Relaxed structures from a DFT study of the Σ3 (77-5)/(-1 -1 11)[1-10] asymmetric tilt grain boundary in rock-salt TiN

They can include metastable forms and reference structures, such as a clean host or a free molecule. Learned potentials proposed many of the starting structures, and made any amorphous part.

One form of the boundary (70 N and 70 Ti atoms), relaxed in r2SCAN:
140
Lattice="2.9926 0 0 -1.4963 16.5948 0.0012 -1.4963 3.5036 27.9579" pbc="T T T"
Ti 0 0 0
N 0 7.015 0.195
Ti 0 14.052 0.39
N 1.496 4.451 0.569
Ti 1.496 11.485 0.738
N 0 1.879 0.948
Ti 0 8.91 1.143
N 0 15.922 1.358
Ti 1.496 6.354 1.526
N 1.496 13.364 1.732
Ti 0 3.774 1.859
N 0 10.797 2.073
Ti 1.496 1.208 2.295
N 1.496 8.224 2.483
Ti 1.496 15.247 2.708
N 0 5.66 2.848
Ti 0 12.66 3.063
N 1.496 3.091 3.2
Ti 1.496 10.087 3.429
N 0 0.526 3.659
Ti 0 7.63 3.873
N 0 14.565 4.028
Ti 1.496 4.951 4.192
N 1.496 11.97 4.367
Ti 0 2.423 4.582
N 0 9.478 4.667
N 1.496 6.824 5.105
Ti 0 16.545 5.11
Ti 1.496 13.866 5.423
N 0 4.305 5.498
Ti 0 11.248 5.592
N 1.496 1.828 5.83
N -1.496 15.737 6.181
Ti 0 6.326 6.364
N 0 13.181 6.642
Ti 1.496 3.605 6.734
N 0 7.941 7.449
Ti 1.496 9.242 7.589
N 0 10.749 7.646
Ti 1.496 12.306 7.827
Ti -1.496 15.532 8.127
N 0 16.844 8.493
Ti 0 1.672 8.73
N 1.496 3.196 8.779
Ti 0 4.687 9.13
N 1.496 6.111 9.294
Ti 0 7.507 9.446
N 1.496 9.092 9.576
Ti 0 10.621 9.732
N -1.496 12.085 9.915
Ti 0 13.575 10.159
N -1.496 15.051 10.298
Ti 0 16.465 10.549
N 0 1.422 10.712
Ti 1.496 2.92 10.92
N 0 4.38 11.149
Ti 1.496 5.861 11.382
N 0 7.35 11.544
Ti 1.496 8.835 11.702
N 0 10.316 11.856
Ti -1.496 11.79 12.014
N 0 13.289 12.215
Ti -1.496 14.778 12.404
N 0 16.259 12.639
Ti -1.496 17.749 12.814
N 1.496 2.628 13.04
Ti 0 4.106 13.24
N 1.496 5.597 13.468
Ti 0 7.094 13.616
N 1.496 8.568 13.814
Ti 0 10.05 13.979
N -1.496 11.532 14.143
Ti 0 13.006 14.342
N -1.496 14.503 14.489
Ti 0 15.994 14.718
N -1.496 17.473 14.918
Ti 1.496 2.351 15.144
N 0 3.841 15.318
Ti 1.496 5.323 15.554
N 0 6.812 15.743
Ti 1.496 8.31 15.943
N 0 9.785 16.102
Ti -1.496 11.265 16.256
N 0 12.75 16.414
Ti -1.496 14.24 16.576
N 0 15.721 16.809
Ti -1.496 17.18 17.038
N 0 18.678 17.246
Ti 0 3.635 17.408
N 1.496 5.05 17.659
Ti 0 6.525 17.799
N 1.496 8.015 18.043
Ti 0 9.479 18.226
N -1.496 11.009 18.381
Ti 0 12.594 18.511
N -1.496 13.989 18.664
Ti 0 15.413 18.828
N -1.496 16.904 19.178
Ti 0 18.429 19.228
N 0 3.256 19.464
Ti 1.496 4.568 19.831
Ti -1.496 7.794 20.13
N 0 9.351 20.312
Ti -1.496 10.858 20.369
N 0 12.159 20.509
Ti -1.496 16.495 21.224
N 0 6.919 21.315
Ti 0 13.775 21.594
N 1.496 4.364 21.777
N -1.496 18.273 22.128
Ti 0 8.852 22.365
Ti -1.496 6.234 22.534
N 0 15.795 22.46
Ti 0 3.555 22.848
N -1.496 13.277 22.853
N 0 10.622 23.291
Ti 0 17.678 23.375
N -1.496 8.13 23.591
Ti -1.496 15.149 23.765
N 0 5.536 23.929
Ti 0 12.471 24.085
N 0 19.575 24.299
Ti -1.496 10.013 24.529
N -1.496 17.009 24.758
Ti 0 7.44 24.894
N 0 14.441 25.109
Ti -1.496 4.854 25.25
N -1.496 11.876 25.475
Ti -1.496 18.893 25.663
N 0 9.303 25.885
Ti 0 16.326 26.099
N -1.496 6.737 26.226
Ti -1.496 13.746 26.431
N 0 4.178 26.6
Ti 0 11.19 26.814
N 0 18.222 27.009
Ti -1.496 8.616 27.219
N -1.496 15.649 27.388
Ti 0 6.048 27.568
N 0 13.085 27.763

One form of the boundary (71 N and 71 Ti atoms), relaxed in r2SCAN:
142
Lattice="2.9926 0 0 -1.4963 16.5948 0.0012 0 0.9313 28.4357" pbc="T T T"
Ti 1.496 0 0
N 1.496 7.015 0.176
Ti 1.496 14.006 0.37
N 0 4.472 0.528
Ti 0 11.444 0.801
N 1.496 1.893 0.944
Ti 1.496 8.884 1.14
N 1.496 15.917 1.325
Ti 0 6.331 1.502
N 0 13.333 1.715
Ti 1.496 3.766 1.901
N 1.496 10.778 2.136
Ti 0 1.315 2.328
N 0 8.225 2.492
Ti 0 15.222 2.656
N 1.496 5.641 2.843
N 0 3.157 3.147
Ti 1.496 12.695 3.087
Ti 0 10.115 3.478
N 1.496 0.508 3.571
Ti 1.496 7.5 3.837
N 1.496 14.607 3.989
Ti 0 4.919 4.094
N 0 11.991 4.451
N 1.496 9.389 4.805
Ti 1.496 16.624 4.816
N 0 6.851 5.089
Ti 0 13.862 5.277
N 0 1.627 5.939
Ti 1.496 11.437 5.911
Ti 1.496 2.929 6.087
Ti 0 8.792 6.052
N 0 4.452 6.157
Ti 1.496 6.023 6.344
N 1.496 13.297 6.59
N 0 10.545 6.96
Ti 1.496 15.006 7.582
N 0 16.381 7.798
Ti 0 1.181 7.936
N 1.496 2.771 8.084
Ti 0 4.305 8.231
N 1.496 5.776 8.44
Ti 0 7.277 8.71
N 1.496 8.744 8.894
Ti 0 10.2 8.923
N 1.496 11.651 9.321
Ti 0 13.038 9.537
N 1.496 14.583 9.59
Ti 0 16.077 9.865
N 0 0.995 10.031
Ti 1.496 2.499 10.204
N 0 3.985 10.359
Ti 1.496 5.46 10.541
N 0 6.96 10.75
Ti 1.496 8.454 10.977
N 0 9.91 11.163
Ti 1.496 11.345 11.395
N 0 12.863 11.542
Ti 1.496 14.359 11.713
N 0 15.837 11.956
Ti 0 0.736 12.117
N 1.496 2.225 12.289
Ti 0 3.708 12.484
N 1.496 5.191 12.666
Ti 0 6.672 12.86
N 1.496 8.157 13.072
Ti 0 9.637 13.283
N 1.496 11.117 13.486
Ti 0 12.614 13.655
N 1.496 14.089 13.842
Ti 0 15.562 14.047
N 0 0.467 14.218
Ti 1.496 1.966 14.389
N 0 3.439 14.594
Ti 1.496 4.914 14.781
N 0 6.411 14.95
Ti 1.496 7.891 15.153
N 0 9.372 15.364
Ti 1.496 10.856 15.575
N 0 12.337 15.769
Ti 1.496 13.82 15.952
N 0 15.303 16.147
Ti 1.496 16.793 16.319
N 1.496 1.691 16.479
Ti 0 3.169 16.722
N 1.496 4.666 16.894
Ti 0 6.183 17.041
N 1.496 7.618 17.273
Ti 0 9.075 17.458
N 1.496 10.568 17.685
Ti 0 12.068 17.895
N 1.496 13.543 18.077
Ti 0 15.029 18.231
N 1.496 16.533 18.404
Ti 1.496 1.451 18.571
N 0 2.945 18.846
Ti 1.496 4.49 18.899
N 0 5.877 19.115
Ti 1.496 7.329 19.513
N 0 8.784 19.541
Ti 1.496 10.251 19.725
N 0 11.752 19.996
Ti 1.496 13.223 20.204
N 0 14.757 20.351
Ti 1.496 16.347 20.5
N 1.496 1.148 20.638
Ti 0 2.522 20.853
N 1.496 6.983 21.475
N 0 4.231 21.846
Ti 0 11.505 22.092
N 1.496 13.076 22.279
Ti 0 14.599 22.349
Ti 1.496 8.736 22.384
Ti 0 6.091 22.525
N 1.496 15.901 22.497
Ti 1.496 3.666 23.158
N 1.496 10.677 23.347
Ti 0 0.904 23.62
N 0 8.14 23.631
N 1.496 5.537 23.985
Ti 1.496 12.609 24.342
N 0 2.921 24.447
Ti 0 10.029 24.598
N 0 17.02 24.865
Ti 1.496 7.414 24.958
Ti 0 4.833 25.349
N 1.496 14.371 25.289
N 0 11.887 25.593
Ti 1.496 2.306 25.78
N 1.496 9.303 25.944
Ti 1.496 16.213 26.108
N 0 6.75 26.299
Ti 0 13.762 26.535
N 1.496 4.195 26.721
Ti 1.496 11.197 26.934
N 0 1.611 27.111
Ti 0 8.644 27.296
N 0 15.635 27.491
Ti 1.496 6.084 27.634
N 1.496 13.056 27.908
Ti 0 3.522 28.065
N 0 10.514 28.26

One form of the boundary (70 N and 70 Ti atoms), relaxed in r2SCAN:
140
Lattice="2.9926 0 0 -1.4963 16.5948 0.0005 -1.4963 3.632 27.9808" pbc="T T T"
N -0.748 8.297 0
Ti -0.748 15.318 0.177
N 0.748 5.725 0.397
Ti 0.748 12.748 0.558
N 2.244 3.172 0.784
Ti -0.748 10.194 0.929
N 0.748 0.606 1.153
Ti 0.748 7.623 1.309
N 0.748 14.625 1.52
Ti 2.244 5.062 1.743
N -0.748 12.082 1.887
Ti 0.748 2.493 2.125
N 0.748 9.52 2.276
Ti 0.748 16.495 2.492
N 2.244 6.961 2.655
Ti -0.748 13.953 2.889
N 0.748 4.377 3.104
Ti 0.748 11.439 3.211
N 2.244 1.808 3.447
Ti -0.748 8.844 3.613
N -0.748 15.832 3.79
Ti 0.748 6.274 4.015
N 0.748 13.321 4.244
Ti 2.244 3.835 4.554
N -0.748 10.73 4.559
Ti 0.748 1.22 4.699
N 0.748 8.145 4.932
Ti 0.748 15.223 5.093
N 2.244 5.664 5.282
Ti -0.748 12.488 5.511
N 0.748 2.961 5.605
Ti 0.748 9.989 5.933
Ti -0.748 7.463 6.189
N 0.748 11.88 6.814
N 0.748 15 7.077
N -0.748 9.405 7.199
Ti -0.748 16.385 7.372
N 2.244 1.247 7.56
Ti 0.748 2.688 7.584
N 2.244 4.133 7.959
Ti 0.748 5.522 8.149
Ti -0.748 11.424 8.09
N -0.748 7.016 8.255
Ti 0.748 8.573 8.434
Ti 0.748 14.449 8.991
N -0.748 13.11 9.086
N -0.748 15.98 9.378
Ti 0.748 17.509 9.63
N 0.748 2.374 9.805
Ti -0.748 3.802 10.037
N 0.748 5.342 10.155
Ti -0.748 6.862 10.323
N 0.748 8.335 10.521
Ti -0.748 9.832 10.789
N 0.748 11.286 10.984
Ti -0.748 12.706 11.075
N 0.748 14.217 11.289
Ti -0.748 15.68 11.472
N 0.748 17.186 11.706
Ti 0.748 2.08 11.909
N -0.748 3.572 12.105
Ti 0.748 5.068 12.284
N -0.748 6.552 12.445
Ti 0.748 8.027 12.618
N -0.748 9.52 12.816
Ti 0.748 11.007 13.063
N -0.748 12.481 13.242
Ti 0.748 13.948 13.415
N -0.748 15.429 13.591
Ti 0.748 16.901 13.795
N 0.748 1.816 13.99
Ti -0.748 3.327 14.186
N 0.748 4.798 14.39
Ti -0.748 6.28 14.566
N 0.748 7.747 14.739
Ti -0.748 9.221 14.918
N 0.748 10.707 15.165
Ti -0.748 12.2 15.363
N 0.748 13.675 15.536
Ti -0.748 15.16 15.696
N 0.748 16.656 15.875
Ti -0.748 18.148 16.072
N -0.748 3.042 16.275
Ti 0.748 4.548 16.509
N -0.748 6.01 16.692
Ti 0.748 7.522 16.905
N -0.748 8.942 16.997
Ti 0.748 10.396 17.192
N -0.748 11.893 17.46
Ti 0.748 13.366 17.657
N -0.748 14.886 17.826
Ti 0.748 16.426 17.944
N -0.748 17.853 18.175
Ti -0.748 2.718 18.35
N 0.748 4.247 18.603
N 0.748 7.118 18.895
Ti -0.748 5.779 18.99
Ti -0.748 11.654 19.546
N 0.748 13.211 19.726
Ti -0.748 14.705 19.832
Ti 0.748 8.803 19.891
N -2.244 16.094 20.021
Ti -0.748 17.539 20.397
N -2.244 18.981 20.421
Ti 0.748 3.843 20.608
N 0.748 10.823 20.782
N -0.748 5.228 20.903
N -0.748 8.348 21.167
Ti 0.748 12.765 21.791
Ti -0.748 10.239 22.048
N -0.748 17.267 22.376
Ti 0.748 7.739 22.47
N -2.244 14.564 22.699
Ti -0.748 5.005 22.888
N -0.748 12.083 23.049
Ti -0.748 19.008 23.282
N 0.748 9.497 23.422
Ti -2.244 16.393 23.427
N -0.748 6.906 23.737
Ti -0.748 13.954 23.966
N 0.748 4.396 24.191
Ti 0.748 11.384 24.368
N -2.244 18.419 24.534
Ti -0.748 8.789 24.77
N -0.748 15.85 24.877
Ti 0.748 6.274 25.091
N -2.244 13.266 25.325
Ti -0.748 3.733 25.489
N -0.748 10.707 25.704
Ti -0.748 17.735 25.856
N 0.748 8.146 26.094
Ti -2.244 15.165 26.238
N -0.748 5.602 26.46
Ti -0.748 12.605 26.672
N -0.748 19.622 26.828
Ti 0.748 10.034 27.052
N -2.244 17.056 27.197
Ti -0.748 7.48 27.423
N -0.748 14.502 27.584
Ti 0.748 4.91 27.804
